Relaxed point defects in Li2CdGeS4 (Pmn21)

Each is one defect in a periodic cell, named by the atoms that it adds and removes. Nearby atoms may have rearranged, and its site needn't be the most stable one. Unless it was free, the lattice is the bulk crystal's, which may come from another functional.

One S vacancy (Cd8Ge8Li16S31), relaxed in r2SCAN+rVV10:
63
Lattice="7.7429 6.8065 -6.3708 15.4858 0 -12.7417 -15.4858 -13.613 0" pbc="T T T"
S 13.7 -1.173 -18.337
S 21.456 5.675 -18.35
Li 5.791 -7.896 -15.925
Li 13.521 -1.128 -15.923
Cd 15.486 2.379 -15.942
Cd 7.743 -4.002 -15.553
S 3.852 -9.243 -15.328
S 11.611 -2.469 -15.299
S 5.693 -5.572 -15.161
S 13.378 1.163 -15.101
Ge 7.743 -2.462 -13.166
Cd 3.855 -9.196 -12.775
Li 1.918 -5.621 -12.804
Ge 0 -8.99 -12.717
Li 5.839 -5.695 -12.737
Cd 11.619 -2.39 -12.731
Li 9.643 1.099 -12.741
Li 13.658 1.214 -12.659
S 6.053 -1.254 -12.198
S 9.432 -1.254 -12.198
S 7.743 -4.448 -12.076
S 1.785 -7.888 -11.978
S 13.701 5.725 -11.978
S 0 -11.005 -11.812
S 3.876 -4.739 -11.777
S 11.618 2.078 -11.812
Li 5.837 -1.195 -9.735
Li 9.649 -1.195 -9.735
Li -2.095 -7.86 -9.617
Li 2.095 -7.86 -9.617
Ge 3.879 -4.567 -9.568
Cd 0 -4.357 -9.596
Ge 11.624 2.225 -9.599
Cd 7.743 2.383 -9.57
S 3.891 -2.437 -8.958
S -3.868 -9.275 -8.928
S -2.076 -5.62 -8.781
S 2.076 -5.62 -8.781
S 5.632 1.105 -8.848
S 9.854 1.105 -8.848
S 7.743 -2.105 -8.562
Cd -3.876 -9.197 -6.361
Li -1.9 -5.708 -6.37
Cd 3.887 -2.39 -6.405
Ge 0 -2.237 -6.38
Li 1.904 1.112 -6.366
Li 5.825 1.186 -6.433
Ge 7.743 4.599 -6.394
Li -5.916 -5.593 -6.288
S -7.743 -11.138 -5.766
S 0 -4.357 -5.747
S -5.97 -7.938 -5.608
S 1.786 -1.173 -5.595
S -3.875 -4.729 -5.441
S 3.867 2.067 -5.406
Li -5.791 -7.896 -3.183
Ge -3.881 -4.582 -3.229
Li 1.965 -1.128 -3.181
Ge 3.864 2.239 -3.198
S -5.693 -5.572 -2.42
S 2.108 1.163 -2.359
S -7.743 -8.859 -2.221
S 0 -2.086 -2.238
